Relaxed crystal structures

La3MoAs5 (P4/nmm), relaxed in r2SCAN+rVV10:
{"group": "P4/nmm", "origin": 2, "cell": {"a": 4.421, "c": 23.197}, "sites": [["La", "2c", 0.25, 0.25, 0.066], ["La", "2c", 0.25, 0.25, 0.4233], ["La", "2c", 0.25, 0.25, 0.8016], ["Mo", "2c", 0.25, 0.25, 0.6538], ["As", "2c", 0.25, 0.25, 0.1957], ["As", "2c", 0.25, 0.25, 0.5507], ["As", "2c", 0.25, 0.25, 0.934], ["As", "4f", 0.75, 0.25, 0.3015]]}

La3MoAs5 (P63/mcm), relaxed in r2SCAN+rVV10:
{"group": "P6_3/mcm", "cell": {"a": 8.924, "c": 5.983}, "sites": [["La", "6g", 0.6195, 0, 0.25], ["Mo", "2b", 0, 0, 0], ["As", "6g", 0.2436, 0, 0.25], ["As", "4d", "1/3", "2/3", 0]]}

La3MoAs5 (Pnma), relaxed in r2SCAN+rVV10:
{"group": "Pnma", "cell": {"a": 11.563, "b": 9.413, "c": 8.58}, "sites": [["La", "8d", 0.1826, 0.0153, 0.1076], ["La", "4c", 0.0083, 0.25, 0.5868], ["Mo", "4c", 0.412, 0.25, 0.3227], ["As", "8d", 0.4507, 0.0409, 0.1836], ["As", "4c", 0.5119, 0.25, 0.5577], ["As", "4c", 0.2142, 0.25, 0.3788], ["As", "4c", 0.2541, 0.25, 0.8263]]}

La3MoAs5 (P21/m), relaxed in r2SCAN+rVV10:
{"group": "P2_1/m", "cell": {"a": 4.215, "b": 4.12, "c": 25.808, "beta": 87.69}, "sites": [["Mo", "2e", 0.7912, 0.25, 0.0003], ["As", "2e", 0.2779, 0.25, 0.0615], ["La", "2e", 0.2381, 0.25, 0.8861], ["As", "2e", 0.8481, 0.25, 0.2089], ["As", "2e", 0.7833, 0.25, 0.7972], ["La", "2e", 0.2873, 0.25, 0.3076], ["As", "2e", 0.2207, 0.25, 0.6734], ["As", "2e", 0.2657, 0.25, 0.4384], ["La", "2e", 0.2339, 0.25, 0.5602]]}

La3MoAs5 (P63/m), relaxed in r2SCAN+rVV10:
{"group": "P6_3/m", "cell": {"a": 8.986, "c": 5.959}, "sites": [["La", "6h", 0.6347, 0.0215, 0.25], ["Mo", "2b", 0, 0, 0], ["As", "6h", 0.2374, -0.0127, 0.25], ["As", "4f", "1/3", "2/3", 0.0435]]}

La3MoAs5 (P21/c), relaxed in r2SCAN+rVV10:
{"group": "P2_1/a", "cell": {"a": 6.275, "b": 6.283, "c": 47.308, "beta": 88.44}, "sites": [["Mo", "4e", 0.1148, 0.0007, 0.0301], ["As", "4e", 0.251, 0.3649, 0.0176], ["As", "4e", 0.9878, 0.6171, 0.0383], ["Mo", "4e", 0.3297, 0.0039, 0.0925], ["As", "4e", 0.4724, 0.3617, 0.0785], ["As", "4e", 0.1873, 0.647, 0.0855], ["As", "4e", 0.3223, 0.0057, 0.1453], ["La", "4e", 0.3252, 0.4985, 0.142], ["La", "4e", 0.3109, 0.0003, 0.2085], ["As", "4e", 0.3102, 0.5013, 0.2073], ["As", "4e", 0.2967, 0.0002, 0.2728], ["La", "4e", 0.297, 0.5, 0.2727], ["La", "4e", 0.2833, 0, 0.3377], ["As", "4e", 0.2834, 0.5001, 0.3375], ["As", "4e", 0.27, 0.0001, 0.4025], ["La", "4e", 0.27, 0.5, 0.4026], ["La", "4e", 0.2566, 0, 0.4675], ["As", "4e", 0.2567, 0.5, 0.4675]]}

La3MoAs5 (P4bm), relaxed in r2SCAN+rVV10:
{"group": "P4bm", "cell": {"a": 6.126, "c": 47.996}, "sites": [["La", "2a", 0, 0, 0], ["As", "2b", 0.5, 0, 0.9954], ["As", "4c", 0.1453, 0.6453, 0.0491], ["Mo", "2a", 0, 0, 0.0744], ["As", "4c", 0.351, 0.851, 0.1037], ["Mo", "2a", 0, 0, 0.1319], ["As", "4c", 0.1495, 0.6495, 0.1627], ["Mo", "2a", 0, 0, 0.1885], ["As", "4c", 0.3551, 0.8551, 0.2247], ["Mo", "2a", 0, 0, 0.2419], ["As", "2a", 0, 0, 0.2931], ["La", "2b", 0.5, 0, 0.2875], ["La", "2a", 0, 0, 0.3556], ["As", "2b", 0.5, 0, 0.3531], ["As", "2a", 0, 0, 0.4189], ["La", "2b", 0.5, 0, 0.4189], ["La", "2a", 0, 0, 0.4835], ["As", "2b", 0.5, 0, 0.4829], ["As", "2a", 0, 0, 0.5476], ["La", "2b", 0.5, 0, 0.5478], ["La", "2a", 0, 0, 0.6122], ["As", "2b", 0.5, 0, 0.612], ["As", "2a", 0, 0, 0.6766], ["La", "2b", 0.5, 0, 0.6766], ["La", "2a", 0, 0, 0.7411], ["As", "2b", 0.5, 0, 0.7411], ["As", "2a", 0, 0, 0.8056], ["La", "2b", 0.5, 0, 0.8054], ["La", "2a", 0, 0, 0.87], ["As", "2b", 0.5, 0, 0.8698], ["As", "2a", 0, 0, 0.9346], ["La", "2b", 0.5, 0, 0.9335]]}

La3MoAs5 (P1), relaxed in r2SCAN+rVV10:
{"group": "P1", "cell": {"a": 6.251, "b": 6.191, "c": 47.358, "alpha": 92.22, "beta": 91.35, "gamma": 87.14}, "sites": [["Mo", "1a", 0.95, 0.2, 0.998], ["Mo", "1a", 0.3814, 0.7598, 0.9842], ["As", "1a", 0.7261, 0.5582, -0.0061], ["As", "1a", 0.2943, 0.4017, 0.0027], ["As", "1a", -0.0094, 0.8147, 0.9916], ["As", "1a", 0.5713, 0.1021, -0.0091], ["Mo", "1a", 0.2411, 0.3172, 0.0557], ["Mo", "1a", 0.6968, 0.8698, 0.0351], ["As", "1a", 0.0509, 0.7097, 0.0568], ["As", "1a", 0.5765, 0.5285, 0.0597], ["As", "1a", 0.2827, 0.9385, 0.0321], ["As", "1a", 0.8486, 0.2374, 0.0493], ["Mo", "1a", 0.499, 0.4314, 0.1119], ["Mo", "1a", 0.9257, 0.0072, 0.0936], ["As", "1a", 0.3028, 0.8275, 0.1091], ["As", "1a", 0.8252, 0.6577, 0.117], ["As", "1a", 0.5221, 0.0575, 0.0841], ["As", "1a", 0.1021, 0.3577, 0.1065], ["Mo", "1a", 0.7114, 0.586, 0.1693], ["Mo", "1a", 0.1876, 0.1025, 0.1473], ["As", "1a", 0.5453, 0.9404, 0.1631], ["As", "1a", 0.0544, 0.7658, 0.1667], ["As", "1a", 0.7856, 0.2005, 0.1459], ["As", "1a", 0.3478, 0.4619, 0.1607], ["As", "1a", 0.2241, 0.0475, 0.2155], ["As", "1a", 0.7246, 0.5542, 0.2227], ["La", "1a", 0.7389, 0.0595, 0.2192], ["La", "1a", 0.2216, 0.5414, 0.2207], ["La", "1a", 0.2378, 0.0679, 0.2841], ["La", "1a", 0.736, 0.571, 0.2852], ["As", "1a", 0.7352, 0.0691, 0.2838], ["As", "1a", 0.2366, 0.5692, 0.2844], ["As", "1a", 0.2462, 0.0875, 0.3482], ["As", "1a", 0.7469, 0.5878, 0.3496], ["La", "1a", 0.7471, 0.0879, 0.3493], ["La", "1a", 0.2469, 0.5875, 0.3496], ["La", "1a", 0.2574, 0.1064, 0.4144], ["La", "1a", 0.7574, 0.6066, 0.4146], ["As", "1a", 0.757, 0.1063, 0.414], ["As", "1a", 0.2574, 0.6066, 0.4141], ["As", "1a", 0.2678, 0.1252, 0.479], ["As", "1a", 0.7679, 0.6251, 0.4793], ["La", "1a", 0.768, 0.1252, 0.4795], ["La", "1a", 0.268, 0.6252, 0.4795], ["La", "1a", 0.2786, 0.1439, 0.5445], ["La", "1a", 0.7786, 0.6439, 0.5445], ["As", "1a", 0.7786, 0.1438, 0.5443], ["As", "1a", 0.2786, 0.6439, 0.5443], ["As", "1a", 0.2893, 0.1626, 0.6094], ["As", "1a", 0.7892, 0.6626, 0.6094], ["La", "1a", 0.7893, 0.1626, 0.6095], ["La", "1a", 0.2893, 0.6626, 0.6095], ["La", "1a", 0.2999, 0.1814, 0.6746], ["La", "1a", 0.7999, 0.6813, 0.6745], ["As", "1a", 0.8, 0.1813, 0.6747], ["As", "1a", 0.2999, 0.6813, 0.6744], ["As", "1a", 0.3108, 0.2002, 0.7398], ["As", "1a", 0.8105, 0.7001, 0.7395], ["La", "1a", 0.8106, 0.2002, 0.7397], ["La", "1a", 0.3105, 0.7002, 0.7395], ["La", "1a", 0.3211, 0.2193, 0.805], ["La", "1a", 0.8206, 0.719, 0.8043], ["As", "1a", 0.822, 0.2188, 0.8054], ["As", "1a", 0.3207, 0.7186, 0.8041], ["As", "1a", 0.3331, 0.2385, 0.8703], ["As", "1a", 0.8291, 0.7389, 0.8689], ["La", "1a", 0.8319, 0.2397, 0.8702], ["La", "1a", 0.3288, 0.7384, 0.8687], ["La", "1a", 0.3375, 0.2568, 0.9362], ["La", "1a", 0.8315, 0.761, 0.9324], ["As", "1a", 0.8595, 0.2552, 0.9366], ["As", "1a", 0.3345, 0.7517, 0.9308]]}

La3MoAs5 (P21/c), relaxed in r2SCAN+rVV10:
{"group": "P2_1/a", "cell": {"a": 6.164, "b": 6.147, "c": 48.532, "beta": 92.95}, "sites": [["As", "4e", 0.1541, 0.6484, 0.026], ["As", "4e", 0.8591, 0.3529, 0.0252], ["Mo", "4e", 0.0153, 0.0019, 0.0493], ["As", "4e", 0.9341, 0.6549, 0.0857], ["As", "4e", 0.2201, 0.3601, 0.0832], ["Mo", "4e", 0.0921, 0.0065, 0.1018], ["As", "4e", 0.1111, 0.0049, 0.1526], ["La", "4e", 0.1099, 0.5033, 0.1468], ["La", "4e", 0.1343, 0.0004, 0.2143], ["As", "4e", 0.1335, 0.5008, 0.212], ["As", "4e", 0.1598, 0.0002, 0.2771], ["La", "4e", 0.1597, 0.5001, 0.2769], ["La", "4e", 0.1855, 0, 0.3409], ["As", "4e", 0.1853, 0.5001, 0.3404], ["As", "4e", 0.2113, 0, 0.4043], ["La", "4e", 0.2113, 0.5, 0.4045], ["La", "4e", 0.2371, 0, 0.4682], ["As", "4e", 0.2371, 0.5, 0.4681]]}

La3MoAs5 (Pcca), relaxed in r2SCAN+rVV10:
{"group": "Pcca", "cell": {"a": 6.189, "b": 24.601, "c": 6.186}, "sites": [["La", "4c", 0, 0.063, 0.25], ["La", "4c", 0, 0.3168, 0.25], ["La", "4c", 0, 0.8138, 0.25], ["Mo", "4c", 0, 0.5932, 0.25], ["As", "4c", 0, 0.189, 0.25], ["As", "4c", 0, 0.692, 0.25], ["As", "4c", 0, 0.9379, 0.25], ["As", "8f", 0.1443, 0.4345, 0.1055]]}

La3RuAs5 (Cmce), no spin, relaxed in r2SCAN+rVV10:
{"group": "Cmce", "cell": {"a": 48.286, "b": 6.106, "c": 6.106}, "sites": [["La", "8d", 0.0885, 0, 0], ["La", "8d", 0.2177, 0, 0], ["La", "8d", 0.3453, 0, 0], ["Ru", "8d", 0.456, 0, 0], ["As", "8d", 0.1537, 0, 0], ["As", "8d", 0.2817, 0, 0], ["As", "8d", 0.4064, 0, 0], ["As", "16g", 0.0275, 0.1535, 0.1534]]}

La3MoAs5 (P4212), relaxed in r2SCAN+rVV10:
{"group": "P42_12", "cell": {"a": 6.199, "c": 12.157}, "sites": [["La", "2c", 0, 0.5, 0.005], ["La", "4d", 0, 0, 0.2597], ["Mo", "2c", 0, 0.5, 0.5541], ["As", "2a", 0, 0, 0], ["As", "2c", 0, 0.5, 0.2465], ["As", "2c", 0, 0.5, 0.7535], ["As", "4f", 0.145, 0.145, 0.5]]}

La3MoAs5 (P63/m), relaxed in r2SCAN:
{"group": "P6_3/m", "cell": {"a": 9.036, "c": 5.988}, "sites": [["La", "6h", 0.6359, 0.0214, 0.25], ["Mo", "2b", 0, 0, 0], ["As", "6h", 0.2361, -0.0127, 0.25], ["As", "4f", "1/3", "2/3", 0.0446]]}

La3MoAs5 (Pbam), relaxed in r2SCAN+rVV10:
{"group": "Pbam", "cell": {"a": 6.177, "b": 6.183, "c": 46.568}, "sites": [["La", "2a", 0, 0, 0], ["La", "2b", 0, 0, 0.5], ["La", "4e", 0, 0, 0.1325], ["La", "4e", 0, 0, 0.2645], ["La", "4f", 0, 0.5, 0.0663], ["La", "4f", 0, 0.5, 0.1988], ["La", "4f", 0, 0.5, 0.3314], ["Mo", "4e", 0, 0, 0.4244], ["Mo", "4f", 0, 0.5, 0.4058], ["As", "2c", 0, 0.5, 0], ["As", "2d", 0, 0.5, 0.5], ["As", "4e", 0, 0, 0.0663], ["As", "4e", 0, 0, 0.1988], ["As", "4e", 0, 0, 0.3291], ["As", "4f", 0, 0.5, 0.1326], ["As", "4f", 0, 0.5, 0.2649], ["As", "8i", 0.1789, 0.3245, 0.4493], ["As", "8i", 0.1817, 0.1779, 0.3807]]}
